Relaxed structures from a DFT study of these cases:
- the reaction Al(CF3COO)2* + CF3COOH(g) → Al(CF3COO)3* + H* (on O) at a top Al atom (originally bonded to 3 O) on bare amorphous Al2O3
- the reaction Al(CF3COO)3* + 3 H* (on O) → Al vacancy holding 3 H + Al(CF3COO)3(g) at a top Al atom (originally bonded to 3 O) on bare amorphous Al2O3
- the reaction Al* + 3 CF3COOH(g) → Al vacancy holding 3 H + Al(CF3COO)3(g) at a top Al atom (originally bonded to 3 O) on bare amorphous Al2O3
- a top Al atom (originally bonded to 3 O) carrying 2 CF3COO (the surface has 2 H on its O atoms) on bare amorphous Al2O3
- a top Al atom (originally bonded to 3 O) carrying 3 CF3COO (the surface has 3 H on its O atoms) on bare amorphous Al2O3

They can include metastable forms and reference structures, such as a clean host or a free molecule. Learned potentials proposed many of the starting structures, and made any amorphous part.

A slab (Al36C6F9H9O63), relaxed in r2SCAN+rVV10 with the first 52 atoms held:
123
Lattice="10.3634 0 0 -0.0736 10.699 0 0 0 30" pbc="T T F"
H 0.559 4.656 6
H 9.607 0.713 6.199
H 5.632 10.403 6.731
O 0.467 5.129 6.829
O 9.748 10.666 6.761
H 9.216 6.821 7.071
O 5.081 10.394 7.52
H 5.85 3.325 7.611
H 1.074 0.032 7.696
O 8.667 6.339 7.703
O 9.895 2.857 7.856
O 7.309 9.059 7.923
O 7.394 1.112 8.008
O 5.21 2.731 8.013
O 2.407 3.369 8.13
Al 9.449 4.684 8.081
Al 1.776 5.05 8.104
O 2.843 6.349 8.106
Al 8.641 10.293 8.097
O 1.708 0.529 8.281
Al 1.059 2.227 8.485
Al 5.694 1.061 8.626
O 7.882 4.029 8.639
O 9.609 8.793 8.656
Al 8.473 2.212 8.85
Al 5.698 9.097 8.78
Al 8.071 7.672 8.858
O 3.776 9.044 9.201
Al 3.864 3.176 9.336
O 0.419 4.942 9.326
O 9.387 0.712 9.424
Al 3.141 7.388 9.432
O 4.031 1.361 9.509
O 6.329 7.542 9.528
Al 2.936 10.63 9.5
O 5.972 10.427 9.972
Al 6.879 4.149 10.114
O 0.801 2.328 10.245
O 5.134 4.168 10.174
Al 10.305 8.272 10.16
O 1.593 7.613 10.329
O 9.011 7.104 10.36
O 7.605 2.534 10.503
O 2.728 4.054 10.619
Al 0.226 0.58 10.739
O 4.096 6.629 10.674
Al 0.954 4.024 10.781
O 1.936 10.629 10.955
O 7.274 5.504 11.122
Al 5.875 6.843 11.183
O 9.971 9.604 11.252
Al 4.009 4.947 11.604
Al 5.883 10.164 11.679
Al 8.976 6.051 11.768
Al 8.099 1.928 12.037
O 10.113 4.563 11.987
Al 1.847 7.171 12.029
O 9.772 1.425 12.164
O 6.238 8.429 12.153
O 0.092 7.241 12.389
O 7.245 0.429 12.468
O 2.418 5.583 12.645
O 4.392 10.592 12.574
O 4.535 3.528 12.745
O 5.193 5.964 12.657
Al 2.492 10.358 12.681
O 2.568 8.498 12.926
Al 10.198 8.901 13.06
O 2.267 1.518 13.231
O 7.555 2.954 13.337
O 8.514 5.798 13.504
O 0.799 10.334 13.491
Al 0.453 1.338 13.587
Al 3.509 2.544 13.736
Al 5.951 3.269 13.842
Al 9.814 4.512 13.803
Al 6.891 8.413 13.8
O 8.537 9.046 13.758
Al 7.88 10.68 14.057
O 0.148 2.923 14.301
Al 4.835 0.031 14.353
Al 2.265 5.433 14.383
Al 5.071 6.135 14.356
O 4.955 1.825 14.547
O 6.332 9.95 14.618
O 0.699 8.211 14.724
O 6.459 7.113 14.835
Al 2.516 8.4 14.835
O 9.047 0.964 14.909
O 2.973 3.854 14.897
O 6.021 4.682 14.946
O 0.609 5.509 14.889
O 3.442 6.665 14.907
H 0.394 7.305 14.879
O 3.382 9.911 14.949
Al 7.613 5.643 15.015
O 8.864 4.279 15.466
Al 9.299 2.521 15.652
H 3.293 3.779 15.807
O 8.609 6.471 16.313
Al 10.068 5.355 16.546
H 8.565 7.399 16.549
O 0.377 2.128 16.825
O 2.294 8.122 16.787
O 1.155 4.206 17.133
O 8.214 2.553 17.216
C 1.213 2.961 17.224
O 0.63 6.713 17.403
F 3.563 3.114 17.541
F 2.688 1.131 17.608
C 1.521 7.585 17.589
C 2.472 2.395 17.923
O 9.104 4.471 18.041
C 8.339 3.482 18.059
F 6.122 3.368 18.854
C 1.642 8.019 19.071
F 2.353 2.514 19.243
F 2.494 9.026 19.231
C 7.397 3.349 19.278
F 0.444 8.398 19.538
F 2.067 6.98 19.805
F 7.613 2.185 19.9
F 7.565 4.336 20.149

A slab (Al36C6F9H9O63), relaxed in r2SCAN+rVV10 with the first 52 atoms held:
123
Lattice="10.3634 0 0 -0.0736 10.699 0 0 0 30" pbc="T T F"
H 0.559 4.656 6
H 9.607 0.713 6.199
H 5.632 10.403 6.731
O 0.467 5.129 6.829
O 9.748 10.666 6.761
H 9.216 6.821 7.071
O 5.081 10.394 7.52
H 5.85 3.325 7.611
H 1.074 0.032 7.696
O 8.667 6.339 7.703
O 9.895 2.857 7.856
O 7.309 9.059 7.923
O 7.394 1.112 8.008
O 5.21 2.731 8.013
O 2.407 3.369 8.13
Al 9.449 4.684 8.081
Al 1.776 5.05 8.104
O 2.843 6.349 8.106
Al 8.641 10.293 8.097
O 1.708 0.529 8.281
Al 1.059 2.227 8.485
Al 5.694 1.061 8.626
O 7.882 4.029 8.639
O 9.609 8.793 8.656
Al 8.473 2.212 8.85
Al 5.698 9.097 8.78
Al 8.071 7.672 8.858
O 3.776 9.044 9.201
Al 3.864 3.176 9.336
O 0.419 4.942 9.326
O 9.387 0.712 9.424
Al 3.141 7.388 9.432
O 4.031 1.361 9.509
O 6.329 7.542 9.528
Al 2.936 10.63 9.5
O 5.972 10.427 9.972
Al 6.879 4.149 10.114
O 0.801 2.328 10.245
O 5.134 4.168 10.174
Al 10.305 8.272 10.16
O 1.593 7.613 10.329
O 9.011 7.104 10.36
O 7.605 2.534 10.503
O 2.728 4.054 10.619
Al 0.226 0.58 10.739
O 4.096 6.629 10.674
Al 0.954 4.024 10.781
O 1.936 10.629 10.955
O 7.274 5.504 11.122
Al 5.875 6.843 11.183
O 9.971 9.604 11.252
Al 4.009 4.947 11.604
Al 5.921 10.144 11.672
Al 8.955 6.062 11.81
Al 8.103 1.931 12.036
O 10.109 4.54 12.01
Al 1.799 7.162 12.027
O 6.312 8.415 12.14
O 9.779 1.444 12.155
O 0.049 7.26 12.407
O 7.22 0.466 12.511
O 4.407 10.57 12.504
O 2.411 5.587 12.613
O 4.587 3.565 12.741
O 5.182 6.001 12.662
Al 2.533 10.336 12.692
O 2.523 8.489 12.907
O 2.351 1.597 13.125
Al 10.189 8.951 13.068
O 7.658 3.013 13.331
Al 0.621 1.429 13.421
O 0.793 10.415 13.475
O 8.46 5.747 13.561
Al 3.582 2.582 13.733
Al 6.025 3.302 13.82
Al 9.727 4.464 13.81
Al 6.929 8.37 13.805
O 8.539 9.135 13.81
Al 7.808 0.002 14.154
Al 4.823 0.04 14.277
Al 2.264 5.448 14.345
O 0.035 2.775 14.366
Al 5.094 6.125 14.37
O 5.018 1.818 14.487
O 6.225 9.852 14.58
O 0.73 8.271 14.711
O 0.619 5.35 14.836
Al 2.526 8.42 14.803
O 3.27 10.023 14.769
O 2.956 3.85 14.871
O 6.027 4.676 14.916
O 3.436 6.68 14.884
O 6.462 7.12 14.887
Al 7.607 5.689 15.218
H 0.134 7.685 15.196
O 8.355 1.064 15.328
Al 9.134 2.528 15.582
O 8.83 4.277 15.613
H 2.73 3.599 15.776
O 9.026 6.811 15.923
Al 10.167 5.457 16.481
H 8.737 7.449 16.581
O 2.472 8.325 16.743
O 10.053 2.209 17.149
O 0.951 4.065 17.189
O 7.099 5.583 17.175
O 1.044 6.65 17.203
F 2.875 2.056 17.297
C 0.703 2.876 17.465
C 1.792 7.612 17.497
C 7.885 5.343 18.106
O 9.148 5.264 18.078
C 1.844 2.124 18.186
F 1.509 0.895 18.529
C 1.849 7.929 19.01
F 2.267 2.788 19.253
F 2.655 8.947 19.285
F 0.614 8.235 19.44
C 7.277 5.071 19.5
F 5.965 5.283 19.52
F 2.272 6.853 19.685
F 7.503 3.787 19.83
F 7.849 5.847 20.425

A slab (Al36C6F9H9O63), relaxed in r2SCAN+rVV10 with the first 52 atoms held:
123
Lattice="10.3634 0 0 -0.0736 10.699 0 0 0 30" pbc="T T F"
H 0.559 4.656 6
H 9.607 0.713 6.199
H 5.632 10.403 6.731
O 0.467 5.129 6.829
O 9.748 10.666 6.761
H 9.216 6.821 7.071
O 5.081 10.394 7.52
H 5.85 3.325 7.611
H 1.074 0.032 7.696
O 8.667 6.339 7.703
O 9.895 2.857 7.856
O 7.309 9.059 7.923
O 7.394 1.112 8.008
O 5.21 2.731 8.013
O 2.407 3.369 8.13
Al 9.449 4.684 8.081
Al 1.776 5.05 8.104
O 2.843 6.349 8.106
Al 8.641 10.293 8.097
O 1.708 0.529 8.281
Al 1.059 2.227 8.485
Al 5.694 1.061 8.626
O 7.882 4.029 8.639
O 9.609 8.793 8.656
Al 8.473 2.212 8.85
Al 5.698 9.097 8.78
Al 8.071 7.672 8.858
O 3.776 9.044 9.201
Al 3.864 3.176 9.336
O 0.419 4.942 9.326
O 9.387 0.712 9.424
Al 3.141 7.388 9.432
O 4.031 1.361 9.509
O 6.329 7.542 9.528
Al 2.936 10.63 9.5
O 5.972 10.427 9.972
Al 6.879 4.149 10.114
O 0.801 2.328 10.245
O 5.134 4.168 10.174
Al 10.305 8.272 10.16
O 1.593 7.613 10.329
O 9.011 7.104 10.36
O 7.605 2.534 10.503
O 2.728 4.054 10.619
Al 0.226 0.58 10.739
O 4.096 6.629 10.674
Al 0.954 4.024 10.781
O 1.936 10.629 10.955
O 7.274 5.504 11.122
Al 5.875 6.843 11.183
O 9.971 9.604 11.252
Al 4.009 4.947 11.604
Al 5.921 10.144 11.673
Al 8.954 6.062 11.81
Al 8.103 1.931 12.036
O 10.11 4.54 12.011
Al 1.799 7.162 12.027
O 6.312 8.415 12.14
O 9.778 1.444 12.155
O 0.049 7.261 12.408
O 7.219 0.466 12.511
O 4.406 10.57 12.505
O 2.41 5.587 12.612
O 4.586 3.565 12.742
O 5.182 6.001 12.662
Al 2.533 10.335 12.691
O 2.524 8.489 12.907
O 2.351 1.597 13.125
Al 10.189 8.951 13.068
O 7.658 3.014 13.331
Al 0.621 1.429 13.42
O 0.793 10.415 13.475
O 8.461 5.747 13.56
Al 3.582 2.581 13.734
Al 6.025 3.302 13.82
Al 9.728 4.464 13.811
Al 6.929 8.37 13.805
O 8.539 9.137 13.811
Al 7.806 0.003 14.154
Al 4.822 0.039 14.278
Al 2.264 5.447 14.344
O 0.033 2.774 14.367
Al 5.095 6.124 14.37
O 5.018 1.818 14.487
O 6.225 9.851 14.58
O 0.731 8.272 14.713
O 0.621 5.348 14.838
Al 2.527 8.419 14.803
O 3.271 10.021 14.771
O 2.955 3.848 14.871
O 6.028 4.676 14.916
O 3.436 6.678 14.883
O 6.462 7.12 14.886
Al 7.608 5.69 15.219
H 0.137 7.685 15.2
O 8.347 1.068 15.329
Al 9.131 2.529 15.581
O 8.83 4.277 15.615
H 2.724 3.596 15.775
O 9.031 6.812 15.92
Al 10.166 5.456 16.482
H 8.743 7.45 16.578
O 2.484 8.31 16.744
O 10.053 2.202 17.145
O 0.946 4.061 17.194
O 7.097 5.601 17.165
O 1.043 6.647 17.21
F 2.895 2.095 17.32
C 0.703 2.869 17.463
C 1.819 7.588 17.502
O 9.14 5.277 18.079
C 7.88 5.382 18.106
C 1.844 2.118 18.185
F 1.527 0.873 18.486
C 1.928 7.869 19.019
F 2.227 2.76 19.281
F 2.827 8.805 19.297
C 7.257 5.176 19.504
F 5.979 5.544 19.534
F 0.731 8.279 19.472
F 2.259 6.749 19.672
F 7.33 3.87 19.817
F 7.921 5.867 20.433

A slab (Al36C6F9H9O63), relaxed in r2SCAN+rVV10 with the first 52 atoms held:
123
Lattice="10.3634 0 0 -0.0736 10.699 0 0 0 30" pbc="T T F"
H 0.559 4.656 6
H 9.607 0.713 6.199
H 5.632 10.403 6.731
O 0.467 5.129 6.829
O 9.748 10.666 6.761
H 9.216 6.821 7.071
O 5.081 10.394 7.52
H 5.85 3.325 7.611
H 1.074 0.032 7.696
O 8.667 6.339 7.703
O 9.895 2.857 7.856
O 7.309 9.059 7.923
O 7.394 1.112 8.008
O 5.21 2.731 8.013
O 2.407 3.369 8.13
Al 9.449 4.684 8.081
Al 1.776 5.05 8.104
O 2.843 6.349 8.106
Al 8.641 10.293 8.097
O 1.708 0.529 8.281
Al 1.059 2.227 8.485
Al 5.694 1.061 8.626
O 7.882 4.029 8.639
O 9.609 8.793 8.656
Al 8.473 2.212 8.85
Al 5.698 9.097 8.78
Al 8.071 7.672 8.858
O 3.776 9.044 9.201
Al 3.864 3.176 9.336
O 0.419 4.942 9.326
O 9.387 0.712 9.424
Al 3.141 7.388 9.432
O 4.031 1.361 9.509
O 6.329 7.542 9.528
Al 2.936 10.63 9.5
O 5.972 10.427 9.972
Al 6.879 4.149 10.114
O 0.801 2.328 10.245
O 5.134 4.168 10.174
Al 10.305 8.272 10.16
O 1.593 7.613 10.329
O 9.011 7.104 10.36
O 7.605 2.534 10.503
O 2.728 4.054 10.619
Al 0.226 0.58 10.739
O 4.096 6.629 10.674
Al 0.954 4.024 10.781
O 1.936 10.629 10.955
O 7.274 5.504 11.122
Al 5.875 6.843 11.183
O 9.971 9.604 11.252
Al 4.009 4.947 11.604
Al 5.939 10.127 11.685
H 4.632 2.611 11.833
Al 8.927 6.013 11.79
O 10.137 4.609 11.972
Al 1.879 7.172 12.05
Al 8.158 1.902 12.06
O 9.841 1.363 12.189
O 6.267 8.395 12.176
O 7.349 0.352 12.415
O 4.395 3.259 12.505
O 0.164 7.323 12.505
O 2.473 5.616 12.622
O 5.207 5.841 12.631
O 4.451 10.585 12.594
Al 2.525 10.377 12.69
O 2.668 8.489 12.945
Al 10.118 8.98 12.882
O 2.349 1.395 13.441
O 8.529 5.766 13.52
O 0.856 10.175 13.528
O 7.734 2.656 13.595
Al 0.478 1.252 13.709
Al 9.934 4.604 13.841
Al 6.926 8.373 13.845
O 8.6 8.988 13.768
Al 3.559 2.562 13.92
Al 8.007 10.674 14.047
O 0.162 2.941 14.24
Al 4.973 0.018 14.371
Al 2.417 5.375 14.393
Al 5.173 5.899 14.356
O 5.03 1.768 14.638
O 6.473 9.965 14.614
Al 6.419 2.896 14.722
Al 2.984 8.309 14.697
O 9.353 0.829 14.829
O 3.279 3.979 14.806
O 0.762 5.561 14.835
O 6.458 7.05 14.806
O 6.186 4.587 14.948
O 3.614 6.654 14.895
O 3.705 9.779 15.101
Al 7.705 5.722 15.216
H 9.371 7.477 15.248
Al 9.161 2.542 15.429
O 8.989 4.376 15.54
O 1.521 8.19 15.747
O 9.016 6.886 15.918
O 7.427 2.254 16.094
Al 10.196 5.551 16.453
F 2.55 1.429 16.736
O 10.263 2.301 16.934
H 7.206 2.394 17.02
C 1.284 7.917 16.96
O 1.008 4.248 17.137
O 7.136 5.582 17.108
C 0.891 3.017 17.228
O 0.863 6.844 17.399
F 0.642 10.069 17.577
C 2.145 2.258 17.72
F 2.721 9.521 17.94
F 3.147 3.079 18.007
C 7.91 5.302 18.04
O 9.164 5.296 18.044
C 1.46 9.081 17.96
F 1.869 1.529 18.803
F 6.969 3.444 19.088
F 1.15 8.722 19.198
C 7.231 4.765 19.316
F 6.075 5.368 19.566
F 8.004 4.843 20.39

A slab (Al36C6F9H9O63), relaxed in r2SCAN+rVV10 with the first 52 atoms held:
123
Lattice="10.3634 0 0 -0.0736 10.699 0 0 0 30" pbc="T T F"
H 0.559 4.656 6
H 9.607 0.713 6.199
H 5.632 10.403 6.731
O 0.467 5.129 6.829
O 9.748 10.666 6.761
H 9.216 6.821 7.071
O 5.081 10.394 7.52
H 5.85 3.325 7.611
H 1.074 0.032 7.696
O 8.667 6.339 7.703
O 9.895 2.857 7.856
O 7.309 9.059 7.923
O 7.394 1.112 8.008
O 5.21 2.731 8.013
O 2.407 3.369 8.13
Al 9.449 4.684 8.081
Al 1.776 5.05 8.104
O 2.843 6.349 8.106
Al 8.641 10.293 8.097
O 1.708 0.529 8.281
Al 1.059 2.227 8.485
Al 5.694 1.061 8.626
O 7.882 4.029 8.639
O 9.609 8.793 8.656
Al 8.473 2.212 8.85
Al 5.698 9.097 8.78
Al 8.071 7.672 8.858
O 3.776 9.044 9.201
Al 3.864 3.176 9.336
O 0.419 4.942 9.326
O 9.387 0.712 9.424
Al 3.141 7.388 9.432
O 4.031 1.361 9.509
O 6.329 7.542 9.528
Al 2.936 10.63 9.5
O 5.972 10.427 9.972
Al 6.879 4.149 10.114
O 0.801 2.328 10.245
O 5.134 4.168 10.174
Al 10.305 8.272 10.16
O 1.593 7.613 10.329
O 9.011 7.104 10.36
O 7.605 2.534 10.503
O 2.728 4.054 10.619
Al 0.226 0.58 10.739
O 4.096 6.629 10.674
Al 0.954 4.024 10.781
O 1.936 10.629 10.955
O 7.274 5.504 11.122
Al 5.875 6.843 11.183
O 9.971 9.604 11.252
Al 4.009 4.947 11.604
Al 5.924 10.133 11.687
H 4.614 2.581 11.806
Al 8.951 6.012 11.762
O 10.139 4.596 11.971
Al 1.874 7.185 12.048
Al 8.142 1.912 12.069
O 9.83 1.371 12.185
O 6.239 8.395 12.171
O 7.326 0.364 12.424
O 4.394 3.238 12.474
O 0.155 7.318 12.484
O 2.45 5.628 12.627
O 4.442 10.599 12.6
O 5.202 5.811 12.652
Al 2.521 10.39 12.695
O 2.659 8.501 12.943
Al 10.102 8.968 12.893
O 2.348 1.419 13.457
O 8.557 5.774 13.48
O 0.847 10.181 13.523
O 7.695 2.703 13.573
Al 0.467 1.248 13.703
O 8.562 8.98 13.738
Al 9.948 4.582 13.835
Al 6.893 8.358 13.84
Al 3.578 2.589 13.912
Al 7.985 10.65 14.039
O 0.169 2.93 14.254
Al 4.958 0.033 14.381
Al 2.375 5.419 14.405
Al 5.089 5.821 14.388
O 6.447 9.948 14.621
O 5.032 1.786 14.654
O 3.408 4.093 14.726
Al 2.956 8.336 14.701
O 9.326 0.825 14.807
Al 6.447 2.881 14.79
O 6.42 7.006 14.771
O 0.715 5.558 14.867
O 3.58 6.687 14.913
Al 7.691 5.678 15.019
O 6.203 4.593 15.071
O 3.667 9.812 15.098
Al 9.16 2.519 15.449
O 8.953 4.359 15.5
O 1.477 8.166 15.713
O 7.46 2.269 16.144
O 8.721 6.686 16.134
Al 10.107 5.458 16.521
F 2.6 1.424 16.689
H 8.388 7.279 16.81
O 10.302 2.293 16.924
C 1.175 7.919 16.912
H 7.37 2.782 16.992
O 1.069 4.229 17.075
C 0.941 3 17.198
O 0.69 6.874 17.358
F 0.613 10.107 17.496
C 2.194 2.241 17.688
C 1.372 9.083 17.91
F 2.652 9.463 17.922
F 3.194 3.062 17.977
O 7.318 3.948 18.182
O 9.273 5.078 18.155
C 8.087 4.834 18.536
F 1.922 1.499 18.76
F 7.461 7.073 18.916
F 1.008 8.752 19.14
C 7.576 5.876 19.564
F 6.384 5.576 20.061
F 8.432 6.05 20.571

A slab (Al36C6F9H9O63), relaxed in r2SCAN+rVV10 with the first 52 atoms held:
123
Lattice="10.3634 0 0 -0.0736 10.699 0 0 0 30" pbc="T T F"
H 0.559 4.656 6
H 9.607 0.713 6.199
H 5.632 10.403 6.731
O 0.467 5.129 6.829
O 9.748 10.666 6.761
H 9.216 6.821 7.071
O 5.081 10.394 7.52
H 5.85 3.325 7.611
H 1.074 0.032 7.696
O 8.667 6.339 7.703
O 9.895 2.857 7.856
O 7.309 9.059 7.923
O 7.394 1.112 8.008
O 5.21 2.731 8.013
O 2.407 3.369 8.13
Al 9.449 4.684 8.081
Al 1.776 5.05 8.104
O 2.843 6.349 8.106
Al 8.641 10.293 8.097
O 1.708 0.529 8.281
Al 1.059 2.227 8.485
Al 5.694 1.061 8.626
O 7.882 4.029 8.639
O 9.609 8.793 8.656
Al 8.473 2.212 8.85
Al 5.698 9.097 8.78
Al 8.071 7.672 8.858
O 3.776 9.044 9.201
Al 3.864 3.176 9.336
O 0.419 4.942 9.326
O 9.387 0.712 9.424
Al 3.141 7.388 9.432
O 4.031 1.361 9.509
O 6.329 7.542 9.528
Al 2.936 10.63 9.5
O 5.972 10.427 9.972
Al 6.879 4.149 10.114
O 0.801 2.328 10.245
O 5.134 4.168 10.174
Al 10.305 8.272 10.16
O 1.593 7.613 10.329
O 9.011 7.104 10.36
O 7.605 2.534 10.503
O 2.728 4.054 10.619
Al 0.226 0.58 10.739
O 4.096 6.629 10.674
Al 0.954 4.024 10.781
O 1.936 10.629 10.955
O 7.274 5.504 11.122
Al 5.875 6.843 11.183
O 9.971 9.604 11.252
Al 4.009 4.947 11.604
Al 5.977 10.165 11.719
H 4.632 2.65 11.848
Al 8.912 6.017 11.788
O 10.037 4.542 11.915
Al 8.185 1.866 12.011
Al 1.873 7.193 12.05
O 9.855 1.332 12.203
O 6.312 8.415 12.183
O 4.378 3.301 12.513
O 7.251 0.496 12.621
O 2.426 5.612 12.602
O 5.198 5.848 12.627
O 0.159 7.337 12.598
O 4.456 10.562 12.585
Al 2.56 10.346 12.678
O 2.737 8.449 12.928
Al 10.049 9.029 12.924
O 7.86 3.088 13.236
O 2.362 1.38 13.424
O 8.497 5.741 13.522
O 0.925 10.116 13.484
Al 9.377 4.145 13.611
Al 0.528 1.178 13.719
O 8.561 9.13 13.835
Al 3.551 2.557 13.915
Al 6.95 8.419 13.876
O 0.112 2.879 14.261
Al 5.186 5.892 14.346
H 0.301 6.373 14.257
Al 4.964 0.028 14.372
Al 8.004 0.145 14.426
Al 2.39 5.346 14.353
O 5.056 1.794 14.527
Al 6.537 2.855 14.502
Al 3.01 8.299 14.685
O 6.402 9.909 14.726
O 3.127 3.916 14.83
O 0.696 5.656 14.808
O 6.465 7.039 14.802
O 9.626 0.675 14.93
O 6.181 4.525 14.905
O 3.606 6.609 14.877
O 3.641 9.817 15.069
Al 7.657 5.669 15.202
O 7.55 1.755 15.433
O 8.904 4.256 15.54
Al 9.262 2.355 15.561
O 1.558 8.096 15.744
O 8.976 6.811 15.876
Al 10.094 5.457 16.448
H 8.687 7.454 16.527
F 2.653 1.502 16.87
C 1.279 7.839 16.948
O 1.017 4.247 17.037
O 10.298 2.282 17.084
O 7.07 5.545 17.13
C 0.927 3.03 17.276
O 0.737 6.814 17.379
F 0.795 10.015 17.643
C 2.196 2.337 17.822
F 2.848 9.336 17.907
O 9.099 5.185 18.041
C 1.568 8.968 17.967
F 3.148 3.208 18.116
C 7.84 5.279 18.07
F 1.909 1.622 18.91
F 1.284 8.596 19.208
F 5.919 4.763 19.377
C 7.205 5.09 19.465
F 7.302 6.25 20.14
F 7.84 4.146 20.161
